Relaxed structures from a DFT study of an adlayer of TiCp on Si-terminated C54-TiSi2(111)

They can include metastable forms and reference structures, such as a clean host or a free molecule. Learned potentials proposed many of the starting structures, and made any amorphous part.

A slab (C30H30Si64Ti38), relaxed in rev-vdW-DF2 with the first 40 atoms held:
162
Lattice="13.9682 0 0 -5.9337 13.0041 0 0 0 25" pbc="T T F"
Si 10.981 0.555 6
Si 1.509 2.181 6
Si 6.006 3.806 6
Si 10.502 5.432 6
Si 1.03 7.057 6
Si 5.526 8.683 6
Si -3.946 10.308 6
Si 0.551 11.934 6
Si 8.08 1.548 6.934
Si -1.392 3.174 6.934
Si 3.104 4.799 6.934
Si 7.601 6.425 6.934
Si -1.871 8.05 6.934
Si 2.625 9.676 6.934
Si 7.122 11.301 6.934
Si -2.35 12.927 6.934
Ti 13.449 0.798 7.256
Ti 3.977 2.423 7.256
Ti 8.473 4.049 7.256
Ti -0.999 5.674 7.256
Ti 3.498 7.3 7.256
Ti 7.994 8.925 7.256
Ti -1.478 10.551 7.256
Ti 3.019 12.176 7.256
Ti 6.051 0.165 8.19
Ti 10.548 1.791 8.19
Ti 1.076 3.416 8.19
Ti 5.572 5.042 8.19
Ti 10.068 6.667 8.19
Ti 0.597 8.293 8.19
Ti 5.093 9.918 8.19
Ti -4.379 11.544 8.19
Si 1.948 1.04 8.512
Si 6.445 2.666 8.512
Si 10.941 4.291 8.512
Si 1.469 5.917 8.512
Si 5.965 7.542 8.512
Si -3.506 9.168 8.512
Si 0.99 10.793 8.512
Si 5.486 12.419 8.512
Si 3.062 8.56 9.448
Si 7.537 10.187 9.45
Si -1.921 11.822 9.445
Si 8.478 0.455 9.459
Si 12.999 2.062 9.452
Si 3.54 3.688 9.451
Si 8.04 5.292 9.452
Si -1.452 6.933 9.459
Si 8.333 7.776 9.71
Si -1.15 9.409 9.727
Si 3.36 11.033 9.707
Si 7.864 12.65 9.717
Si 4.341 1.285 9.77
Si 8.849 2.902 9.761
Si -0.651 4.529 9.77
Si 3.851 6.154 9.759
Si 10.868 0.649 10.522
Si 1.385 2.276 10.542
Si 5.904 3.873 10.544
Si 5.43 8.785 10.505
Si 0.425 12.029 10.496
Si 10.412 5.523 10.632
Si 0.908 7.14 10.562
Si -4.016 10.434 10.599
Ti 1.846 4.782 11.046
Ti 6.33 6.389 11.009
Ti -3.194 8.053 10.987
Ti 1.298 9.637 10.98
Ti -3.639 12.927 10.968
Ti 11.347 3.151 11.077
Ti 6.818 1.512 11.248
Ti 5.872 11.28 11.202
Ti 13.395 0.882 11.882
Ti 3.879 2.576 11.919
Ti 8.42 4.135 11.911
Ti 3.465 7.441 11.916
Ti 7.97 8.964 11.896
Ti -1.569 10.679 11.933
Ti 2.914 12.285 11.862
Ti -1.031 5.766 11.968
Si 8.337 11.516 12.24
Si 3.682 9.976 12.256
Si 9.235 1.806 12.355
Si 8.8 6.642 12.422
Si -0.772 8.337 12.374
Si 4.162 5.131 12.536
Si 4.467 0.217 12.629
Si -0.412 3.401 12.706
Si 0.576 11.948 12.84
Si 11.105 0.357 12.88
Si 1.58 2.059 12.939
Si 6.111 3.826 12.932
Si 5.639 8.682 12.864
Si 1.182 7.034 12.984
Si 10.639 5.148 13.082
Si -3.823 10.036 13.052
Ti 1.744 4.635 13.822
Ti 6.37 6.432 13.775
Ti -2.883 7.745 13.8
Ti 1.681 9.857 13.78
Ti -3.806 12.601 13.787
Ti 11.128 2.741 13.945
H -0.143 7.594 15.039
H 4.264 11.049 14.982
H 7.359 12.482 15
H 8.47 8.032 15.178
H 8.594 5.328 15.251
C 3.309 10.662 15.329
H 4.314 4.621 15.352
C -1.163 7.655 15.395
H -1.504 9.847 15.444
C -5.581 12.477 15.352
H 2.011 12.485 15.44
H 8.495 2.36 15.469
C 7.751 5.941 15.541
C 7.676 7.36 15.478
H 3.743 8.491 15.536
H 8.814 10.31 15.455
H 10.164 0.238 15.579
H 0.799 1.628 15.602
H 2.838 2.465 15.648
C 3.262 4.628 15.591
H -1.746 5.515 15.556
C -1.883 8.85 15.633
C 3.032 9.304 15.635
C -4.796 11.326 15.582
C 2.127 11.412 15.562
C 1.148 0.61 15.651
C 10.442 1.277 15.726
C 9.559 2.389 15.691
C 2.467 3.474 15.741
C -2.009 6.559 15.672
H 2.731 6.801 15.69
C 2.431 5.765 15.767
C 6.359 7.745 15.815
C 6.48 5.452 15.937
H 5.993 8.766 15.889
C 10.316 3.546 16.021
C 1.138 3.893 16.011
C 1.119 5.306 16.034
C 1.121 10.517 16.014
C -3.509 11.747 16.015
C 2.433 0.154 16.063
C 11.739 1.748 16.061
H 6.233 4.409 16.122
C 5.622 6.57 16.101
C 10.714 7.076 16.103
C -3.179 8.489 16.079
C 1.681 9.214 16.069
H 12.622 1.134 16.192
C 11.657 3.147 16.247
H 0.283 3.257 16.199
H 9.932 4.542 16.184
H 0.258 5.923 16.255
H 0.117 10.802 16.313
H -2.681 11.111 16.302
H 3.275 0.755 16.391
H 1.183 8.326 16.443
H -3.954 9.156 16.432
H 4.599 6.54 16.451
H 9.863 6.513 16.459
H -1.512 3.801 16.575

A slab (C30H30Si64Ti38), relaxed in rev-vdW-DF2 with the first 40 atoms held:
162
Lattice="13.9682 0 0 -5.9337 13.0041 0 0 0 25" pbc="T T F"
Si 10.981 0.555 6
Si 1.509 2.181 6
Si 6.006 3.806 6
Si 10.502 5.432 6
Si 1.03 7.057 6
Si 5.526 8.683 6
Si -3.946 10.308 6
Si 0.551 11.934 6
Si 8.08 1.548 6.934
Si -1.392 3.174 6.934
Si 3.104 4.799 6.934
Si 7.601 6.425 6.934
Si -1.871 8.05 6.934
Si 2.625 9.676 6.934
Si 7.122 11.301 6.934
Si -2.35 12.927 6.934
Ti 13.449 0.798 7.256
Ti 3.977 2.423 7.256
Ti 8.473 4.049 7.256
Ti -0.999 5.674 7.256
Ti 3.498 7.3 7.256
Ti 7.994 8.925 7.256
Ti -1.478 10.551 7.256
Ti 3.019 12.176 7.256
Ti 6.051 0.165 8.19
Ti 10.548 1.791 8.19
Ti 1.076 3.416 8.19
Ti 5.572 5.042 8.19
Ti 10.068 6.667 8.19
Ti 0.597 8.293 8.19
Ti 5.093 9.918 8.19
Ti -4.379 11.544 8.19
Si 1.948 1.04 8.512
Si 6.445 2.666 8.512
Si 10.941 4.291 8.512
Si 1.469 5.917 8.512
Si 5.965 7.542 8.512
Si -3.506 9.168 8.512
Si 0.99 10.793 8.512
Si 5.486 12.419 8.512
Si 3.542 3.693 9.45
Si -1.921 11.822 9.438
Si 8.479 0.452 9.457
Si 13.001 2.063 9.453
Si 8.04 5.293 9.451
Si -1.452 6.934 9.459
Si 3.063 8.559 9.451
Si 7.539 10.183 9.457
Si 8.335 7.776 9.715
Si -1.152 9.409 9.729
Si 3.361 11.029 9.71
Si 7.859 12.646 9.721
Si 4.341 1.288 9.757
Si 8.85 2.902 9.76
Si -0.651 4.53 9.774
Si 3.854 6.156 9.761
Si 10.868 0.652 10.51
Si 1.386 2.283 10.537
Si 5.908 3.873 10.538
Si 5.432 8.785 10.516
Si 0.42 12.031 10.488
Si 10.412 5.526 10.634
Si 0.909 7.136 10.557
Si -4.024 10.434 10.614
Ti -3.646 12.932 10.94
Ti 6.332 6.387 11.017
Ti -3.192 8.055 10.986
Ti 1.297 9.635 10.985
Ti 11.345 3.153 11.073
Ti 1.85 4.78 11.059
Ti 6.822 1.509 11.246
Ti 5.878 11.28 11.207
Ti 13.419 0.893 11.884
Ti 3.878 2.582 11.908
Ti 8.419 4.127 11.911
Ti 3.456 7.433 11.918
Ti 7.969 8.97 11.907
Ti -1.568 10.689 11.925
Ti 2.927 12.279 11.862
Ti -1.044 5.779 11.969
Si 3.679 9.966 12.283
Si 8.337 11.532 12.31
Si 9.238 1.798 12.365
Si 8.802 6.638 12.406
Si -0.808 8.35 12.394
Si 4.513 0.231 12.524
Si 4.164 5.125 12.546
Si -0.422 3.423 12.721
Si 0.59 11.958 12.825
Si 11.129 0.353 12.852
Si 1.582 2.124 12.948
Si 6.104 3.798 12.923
Si 5.635 8.649 12.882
Si 1.154 7.084 12.983
Si 10.631 5.126 13.083
Si -3.82 10.053 13.075
Ti -3.698 12.672 13.71
Ti 1.743 4.695 13.837
Ti 6.348 6.374 13.783
Ti -2.925 7.74 13.81
Ti 1.646 9.878 13.791
Ti 11.138 2.704 13.943
H 3.861 11.63 14.996
H 8.696 5.346 15.106
H 8.392 8.032 15.095
H -0.247 8.153 15.101
H -1.308 5.678 15.283
H 8.935 1.094 15.419
H 3.172 6.816 15.362
C 7.671 7.305 15.443
C -1.246 7.904 15.433
C 3.046 11.007 15.353
H 0.811 1.604 15.534
H 4.226 4.313 15.524
C 7.831 5.892 15.46
C -1.803 6.608 15.539
H 4 8.987 15.491
H 7.791 12.15 15.451
H 11.442 0.078 15.644
C 1.374 0.684 15.622
C 2.644 5.905 15.617
C 3.121 9.612 15.615
C 1.722 11.434 15.631
C -5.124 12.39 15.578
H 1.346 12.452 15.566
C 11.157 1.123 15.739
C 9.837 1.65 15.661
C 3.192 4.597 15.684
C -4.071 11.456 15.729
C 2.784 0.55 15.796
H 3.529 1.339 15.83
C -2.228 8.843 15.816
H -2.094 9.913 15.829
H -4.203 10.383 15.767
C 6.613 5.319 15.911
C 1.254 5.805 15.873
H 0.555 6.621 15.948
C 6.359 7.603 15.875
C -2.851 12.177 15.857
C 9.899 3.028 15.975
C 2.141 3.707 15.99
H 9.046 3.693 16.034
C 10.833 6.751 16.011
H 5.952 8.601 16.011
H -1.847 11.776 15.963
C 12.03 2.186 16.09
H 6.425 4.259 16.066
C 0.937 4.444 16.088
C 1.845 9.183 16.064
C 0.978 10.305 16.06
H 2.261 2.665 16.214
C 11.253 3.362 16.241
C 5.712 6.381 16.173
C -3.391 8.129 16.189
H -0.876 2.089 16.277
H -0.042 4.05 16.333
H 10.152 5.95 16.261
H 1.601 8.193 16.426
H -0.059 10.306 16.38
H 11.622 4.33 16.56
H 4.722 6.282 16.595
H 9.667 8.55 16.604

A slab (C30H30Si64Ti38), relaxed in rev-vdW-DF2 with the first 40 atoms held:
162
Lattice="13.9682 0 0 -5.9337 13.0041 0 0 0 25" pbc="T T F"
Si 10.981 0.555 6
Si 1.509 2.181 6
Si 6.006 3.806 6
Si 10.502 5.432 6
Si 1.03 7.057 6
Si 5.526 8.683 6
Si -3.946 10.308 6
Si 0.551 11.934 6
Si 8.08 1.548 6.934
Si -1.392 3.174 6.934
Si 3.104 4.799 6.934
Si 7.601 6.425 6.934
Si -1.871 8.05 6.934
Si 2.625 9.676 6.934
Si 7.122 11.301 6.934
Si -2.35 12.927 6.934
Ti 13.449 0.798 7.256
Ti 3.977 2.423 7.256
Ti 8.473 4.049 7.256
Ti -0.999 5.674 7.256
Ti 3.498 7.3 7.256
Ti 7.994 8.925 7.256
Ti -1.478 10.551 7.256
Ti 3.019 12.176 7.256
Ti 6.051 0.165 8.19
Ti 10.548 1.791 8.19
Ti 1.076 3.416 8.19
Ti 5.572 5.042 8.19
Ti 10.068 6.667 8.19
Ti 0.597 8.293 8.19
Ti 5.093 9.918 8.19
Ti -4.379 11.544 8.19
Si 1.948 1.04 8.512
Si 6.445 2.666 8.512
Si 10.941 4.291 8.512
Si 1.469 5.917 8.512
Si 5.965 7.542 8.512
Si -3.506 9.168 8.512
Si 0.99 10.793 8.512
Si 5.486 12.419 8.512
Si 12.996 2.07 9.441
Si 3.537 3.696 9.437
Si -1.914 11.819 9.429
Si 8.489 0.447 9.453
Si 8.03 5.304 9.453
Si -1.451 6.939 9.462
Si 3.065 8.552 9.456
Si 7.533 10.192 9.475
Si 4.325 1.284 9.719
Si 8.838 2.905 9.748
Si 8.324 7.778 9.745
Si -1.142 9.412 9.738
Si 3.364 11.022 9.717
Si 7.854 12.659 9.741
Si -0.652 4.533 9.771
Si 3.855 6.158 9.758
Si 10.888 0.658 10.522
Si 1.389 2.265 10.534
Si 5.895 3.884 10.51
Si 0.92 7.117 10.542
Si 0.438 12.034 10.49
Si 10.387 5.527 10.598
Si 5.437 8.797 10.554
Si -4.049 10.409 10.558
Ti 11.318 3.165 11.041
Ti 6.32 6.395 11.024
Ti -3.169 8.053 11.027
Ti 1.295 9.626 10.996
Ti -3.647 12.897 10.957
Ti 1.858 4.753 11.057
Ti 6.818 1.517 11.206
Ti 5.874 11.303 11.217
Ti 13.396 0.939 11.906
Ti 3.854 2.561 11.875
Ti 8.407 4.157 11.906
Ti -1.056 5.849 11.95
Ti 3.456 7.405 11.928
Ti 7.975 9.038 11.931
Ti -1.532 10.696 11.904
Ti 2.949 12.26 11.865
Si 4.604 0.236 12.298
Si 9.221 1.802 12.294
Si 3.7 9.928 12.328
Si -0.455 3.478 12.526
Si 4.123 5.07 12.531
Si 8.668 6.673 12.544
Si 8.273 11.641 12.473
Si -0.853 8.406 12.656
Si 0.63 11.938 12.832
Si 11.106 0.366 12.888
Si 6.092 3.696 12.862
Si 5.67 8.518 12.918
Si 1.535 2.241 12.961
Si 10.606 5.257 13.034
Si 1.135 7.155 12.957
Si -3.818 10.294 12.998
Ti -3.433 12.96 13.736
Ti 1.552 4.799 13.845
Ti 6.284 6.139 13.839
Ti -3.166 7.898 13.815
Ti 1.58 9.816 13.809
Ti 11.003 2.758 13.889
H -1.151 5.174 14.985
H 5.248 0.295 15.116
H 8.411 1.642 15.123
H 3.619 2.384 15.219
H 2.741 12.279 15.231
H 4.266 10.051 15.3
C 4.197 0.253 15.387
H 4.237 4.519 15.413
C -0.157 5.054 15.401
C 3.334 1.367 15.463
C 9.378 2.014 15.454
H 4.126 7.22 15.479
C 3.203 10.11 15.526
C 2.406 11.283 15.499
H 10.629 0.156 15.643
H 0.015 2.855 15.571
H 8.999 4.196 15.642
C 5.058 5.192 15.627
H 0.562 7.159 15.573
H 8.409 7.99 15.59
H -4.106 10.183 15.623
C 10.546 1.239 15.697
C 9.689 3.367 15.748
C 0.475 3.824 15.699
C 0.761 6.099 15.67
C 4.987 6.607 15.706
C 9.477 8.008 15.736
C -3.707 9.182 15.698
C -2.478 12.104 15.731
C -2.346 8.802 15.842
H -1.481 9.449 15.814
H -2.079 11.105 15.777
C 2.05 0.903 15.867
H 6.771 3.786 15.901
C 6.399 4.807 15.861
C 10.347 6.903 15.916
C 2.366 9.035 15.917
C 1.081 10.932 15.878
H 10.073 5.861 15.999
C 6.279 7.098 16.008
C -2.298 7.4 15.989
H 0.249 11.617 16.005
C -3.81 12.506 16.032
H 1.17 1.499 16.061
C 11.571 2.115 16.137
C 1.956 5.51 16.147
C 7.152 5.982 16.097
H 2.661 8.009 16.083
C 1.061 9.54 16.138
C 11.043 3.429 16.177
C 1.784 4.109 16.166
H -1.411 6.814 16.173
H 6.53 8.143 16.168
H 12.563 1.802 16.445
H 8.193 6.014 16.379
H -4.629 11.88 16.376
H 11.575 4.313 16.515
H 2.835 6.028 16.505
H 0.226 8.968 16.527
H 2.501 3.396 16.554

A slab (C35H35Si64Ti39), relaxed in rev-vdW-DF2 with the first 40 atoms held:
173
Lattice="13.9682 0 0 -5.9337 13.0041 0 0 0 25" pbc="T T F"
Si 10.981 0.555 6
Si 1.509 2.181 6
Si 6.006 3.806 6
Si 10.502 5.432 6
Si 1.03 7.057 6
Si 5.526 8.683 6
Si -3.946 10.308 6
Si 0.551 11.934 6
Si 8.08 1.548 6.934
Si -1.392 3.174 6.934
Si 3.104 4.799 6.934
Si 7.601 6.425 6.934
Si -1.871 8.05 6.934
Si 2.625 9.676 6.934
Si 7.122 11.301 6.934
Si -2.35 12.927 6.934
Ti 13.449 0.798 7.256
Ti 3.977 2.423 7.256
Ti 8.473 4.049 7.256
Ti -0.999 5.674 7.256
Ti 3.498 7.3 7.256
Ti 7.994 8.925 7.256
Ti -1.478 10.551 7.256
Ti 3.019 12.176 7.256
Ti 6.051 0.165 8.19
Ti 10.548 1.791 8.19
Ti 1.076 3.416 8.19
Ti 5.572 5.042 8.19
Ti 10.068 6.667 8.19
Ti 0.597 8.293 8.19
Ti 5.093 9.918 8.19
Ti -4.379 11.544 8.19
Si 1.948 1.04 8.512
Si 6.445 2.666 8.512
Si 10.941 4.291 8.512
Si 1.469 5.917 8.512
Si 5.965 7.542 8.512
Si -3.506 9.168 8.512
Si 0.99 10.793 8.512
Si 5.486 12.419 8.512
Si 8.506 0.431 9.446
Si 12.986 2.058 9.445
Si 3.051 8.568 9.449
Si 3.519 3.698 9.459
Si 8.005 5.323 9.453
Si -1.431 6.926 9.454
Si 7.568 10.168 9.451
Si -1.936 11.803 9.464
Si 4.3 1.285 9.739
Si 8.816 2.902 9.71
Si -0.641 4.525 9.715
Si 3.382 11.035 9.749
Si 7.865 12.649 9.7
Si 3.863 6.157 9.793
Si 8.372 7.775 9.757
Si -1.11 9.397 9.767
Si 10.874 0.644 10.498
Si 5.894 3.906 10.487
Si 10.396 5.526 10.512
Si 5.418 8.763 10.535
Si 0.413 12.039 10.543
Si 1.432 2.3 10.591
Si 0.957 7.2 10.67
Si -4.019 10.394 10.65
Ti 6.742 1.525 10.981
Ti 1.803 4.804 11.022
Ti 1.371 9.713 11.023
Ti 5.863 11.268 11.023
Ti -3.668 12.926 11.005
Ti -3.082 8.019 11.105
Ti 11.295 3.136 11.176
Ti 6.364 6.413 11.181
Ti 13.404 0.796 11.88
Ti 3.835 2.543 11.949
Ti 8.33 4.146 11.865
Ti -1.014 5.721 11.893
Ti 3.42 7.487 11.918
Ti 7.973 9.01 11.914
Ti 2.995 12.311 11.907
Ti -1.499 10.617 11.958
Si -0.239 3.33 12.196
Si 9.125 1.842 12.268
Si 8.741 6.668 12.32
Si 4.69 0.195 12.398
Si 8.346 11.497 12.431
Si -0.66 8.215 12.517
Si 3.743 10.013 12.553
Si 5.959 3.771 12.813
Si 11.088 0.541 12.851
Si 3.67 5.057 12.864
Si 10.624 5.24 12.859
Si 5.672 8.686 12.911
Si 0.729 11.874 12.929
Si 1.575 1.851 13.037
Si 1.26 6.648 13.096
Si -3.773 10.016 13.118
Ti 7.127 1.631 13.785
Ti 1.502 9.266 13.769
Ti 5.908 11.312 13.81
Ti -3.365 12.625 13.833
Ti 1.334 4.295 14.034
Ti -3.454 7.593 13.96
H 6.007 5.737 14.419
H -1.685 3.973 14.732
H 9.576 3.072 14.992
Ti 3.069 6.295 15.025
H 7.991 12.998 15.049
H -0.678 12.892 15.143
C -0.736 4.1 15.245
H 8.396 5.704 15.194
H 9.417 0.408 15.328
C 8.705 2.523 15.341
C 5.367 5.878 15.287
H -0.524 6.312 15.38
H 7.924 8.315 15.42
H 8.155 10.34 15.444
H 2.483 11.586 15.38
C 7.205 12.364 15.437
C 8.626 1.118 15.539
H 3.608 1.952 15.469
C 9.113 6.444 15.534
H 5.494 8.064 15.527
H -0.154 11.12 15.543
C -1.702 12.814 15.482
H -0.141 1.991 15.565
C -0.118 5.324 15.578
C 0.622 10.382 15.64
C 2.018 10.637 15.608
C 7.29 10.962 15.64
H 11.465 0.802 15.742
C 3.365 0.913 15.672
C 0.102 3.04 15.688
C 7.45 3.08 15.69
H 7.189 4.131 15.688
C 8.863 7.829 15.666
H -2.046 10.61 15.717
C 5.891 12.78 15.75
H 4.672 3.815 15.79
C 0.423 9.001 15.849
C 2.695 9.425 15.831
C -2.418 11.627 15.774
C 10.459 6.195 15.908
C 5.115 7.122 15.904
H -0.533 8.5 15.922
H 3.768 9.301 15.864
C 7.329 0.816 16.028
C 4.684 4.872 16.028
H 10.938 5.223 15.979
C 1.713 8.403 15.969
C 2.116 0.408 16.099
C 6.599 2.025 16.108
C 10.053 8.45 16.13
C 6.025 10.518 16.098
C 1.143 5.022 16.189
C 5.159 11.636 16.153
C -3.727 12.004 16.159
C 1.251 3.596 16.284
C -2.928 7.438 16.276
H 1.254 0.983 16.407
H 1.869 7.43 16.439
H -3.792 9.492 16.394
H 1.042 12.85 16.357
H 5.589 2.119 16.49
H 5.801 9.525 16.463
H -4.513 11.353 16.515
H 4.14 11.629 16.523
H 2.082 3.058 16.732
H -1.941 7.567 16.709
H 1.728 5.701 16.817
C 4.293 6.899 17.039
C 4.046 5.505 17.12
H 3.931 7.653 17.736
H 3.46 5.007 17.891

A slab (C35H35Si64Ti39), relaxed in rev-vdW-DF2 with the first 40 atoms held:
173
Lattice="13.9682 0 0 -5.9337 13.0041 0 0 0 25" pbc="T T F"
Si 10.981 0.555 6
Si 1.509 2.181 6
Si 6.006 3.806 6
Si 10.502 5.432 6
Si 1.03 7.057 6
Si 5.526 8.683 6
Si -3.946 10.308 6
Si 0.551 11.934 6
Si 8.08 1.548 6.934
Si -1.392 3.174 6.934
Si 3.104 4.799 6.934
Si 7.601 6.425 6.934
Si -1.871 8.05 6.934
Si 2.625 9.676 6.934
Si 7.122 11.301 6.934
Si -2.35 12.927 6.934
Ti 13.449 0.798 7.256
Ti 3.977 2.423 7.256
Ti 8.473 4.049 7.256
Ti -0.999 5.674 7.256
Ti 3.498 7.3 7.256
Ti 7.994 8.925 7.256
Ti -1.478 10.551 7.256
Ti 3.019 12.176 7.256
Ti 6.051 0.165 8.19
Ti 10.548 1.791 8.19
Ti 1.076 3.416 8.19
Ti 5.572 5.042 8.19
Ti 10.068 6.667 8.19
Ti 0.597 8.293 8.19
Ti 5.093 9.918 8.19
Ti -4.379 11.544 8.19
Si 1.948 1.04 8.512
Si 6.445 2.666 8.512
Si 10.941 4.291 8.512
Si 1.469 5.917 8.512
Si 5.965 7.542 8.512
Si -3.506 9.168 8.512
Si 0.99 10.793 8.512
Si 5.486 12.419 8.512
Si 8.506 0.448 9.444
Si 3.054 8.566 9.446
Si 7.542 10.197 9.442
Si -1.925 11.822 9.433
Si 13 2.065 9.458
Si 3.537 3.681 9.457
Si 8.035 5.293 9.452
Si -1.447 6.929 9.46
Si 3.847 6.15 9.737
Si 8.333 7.776 9.698
Si -1.153 9.408 9.712
Si 3.36 11.04 9.699
Si 7.883 12.663 9.727
Si 4.347 1.287 9.754
Si 8.84 2.907 9.773
Si -0.646 4.527 9.771
Si 10.869 0.64 10.513
Si 5.434 8.79 10.489
Si 1.403 2.26 10.563
Si 5.909 3.887 10.613
Si 10.397 5.521 10.597
Si 0.919 7.147 10.567
Si -4.023 10.428 10.576
Si 0.43 12.034 10.563
Ti 1.842 4.792 11.044
Ti 6.319 6.41 10.984
Ti -3.192 8.044 11.003
Ti 1.29 9.652 11.004
Ti 6.842 1.519 11.094
Ti 11.325 3.152 11.088
Ti -3.578 12.913 11.061
Ti 5.857 11.276 11.164
Ti 13.378 0.899 11.892
Ti 3.906 2.535 11.931
Ti 8.399 4.142 11.947
Ti 3.498 7.401 11.901
Ti 7.97 8.98 11.868
Ti -1.572 10.639 11.911
Ti 2.903 12.281 11.876
Ti -1.009 5.765 11.961
Si 3.725 9.95 12.169
Si 8.258 11.531 12.215
Si 4.621 0.167 12.444
Si 8.76 6.667 12.422
Si -0.734 8.319 12.354
Si 9.078 1.791 12.529
Si 4.201 5.075 12.533
Si -0.394 3.41 12.677
Si 5.67 8.618 12.828
Si 11.054 0.442 12.871
Si 1.576 2.026 12.973
Si 10.653 5.271 13.034
Si 1.213 7.002 13
Si -3.862 10.133 13.035
Si 0.619 11.808 12.99
Si 6.098 3.699 13.084
Ti 1.741 4.591 13.823
Ti 6.427 6.409 13.793
Ti -2.824 7.905 13.809
Ti 1.873 9.659 13.79
Ti 6.482 1.297 13.947
Ti 11.134 2.862 13.92
Ti -4.177 12.609 13.907
H 4.724 10.417 14.731
H 6.879 12.068 14.733
H 3.772 0.903 15.118
H -0.059 7.928 15.072
H 8.502 8.141 15.112
C 3.758 10.162 15.16
C 7.844 12.252 15.2
H -0.136 1.46 15.339
H 8.584 3.439 15.325
H 8.764 5.475 15.33
H 3.849 7.96 15.316
H 2.791 12.141 15.26
H 4.263 4.856 15.353
C 7.736 7.453 15.447
C -1.088 7.962 15.409
C 0.349 0.514 15.544
H 9.377 0.879 15.463
C 4.775 1.019 15.508
C 3.299 8.871 15.508
H -1.53 10.151 15.461
H 8.611 10.197 15.473
C 2.741 11.085 15.479
H 2.99 2.496 15.602
C 9.56 3.092 15.641
C 3.224 4.705 15.603
H -1.6 5.803 15.557
C 7.876 6.044 15.568
C -1.858 9.13 15.631
C 8.773 11.261 15.596
H -0.491 11.915 15.61
C 9.988 1.744 15.684
C 2.551 3.47 15.713
C -1.894 6.837 15.69
C 5.419 2.236 15.845
H 4.976 3.217 15.832
C 2.277 5.734 15.812
H 2.482 6.788 15.798
C 6.41 7.795 15.791
H 6.005 8.801 15.844
C -0.262 12.962 15.76
C 11.354 1.721 16.048
C 1.191 3.736 15.992
C 10.659 3.907 15.993
C 6.634 5.519 16.002
H 10.637 4.974 16.132
C 1.02 5.136 16.058
C 5.729 6.602 16.136
C -3.163 7.308 16.112
C -3.141 8.72 16.073
C 2.005 9.003 16.082
C 1.655 10.372 16.059
C 1.601 0.3 16.179
H 11.947 0.827 16.202
H 0.44 2.982 16.16
C 11.773 3.064 16.233
H 6.433 4.485 16.246
C -4.077 11.911 16.192
C 6.871 0.52 16.273
C 6.711 1.919 16.322
H 0.108 5.667 16.297
H -3.945 9.357 16.414
H 4.717 6.537 16.517
H 9.97 6.724 16.475
H 1.4 8.222 16.528
H 0.75 10.78 16.49
H 2.228 1.055 16.638
H -1.233 3.405 16.592
H -3.197 11.437 16.618
H 7.433 2.614 16.734
H 1.791 12.986 16.661
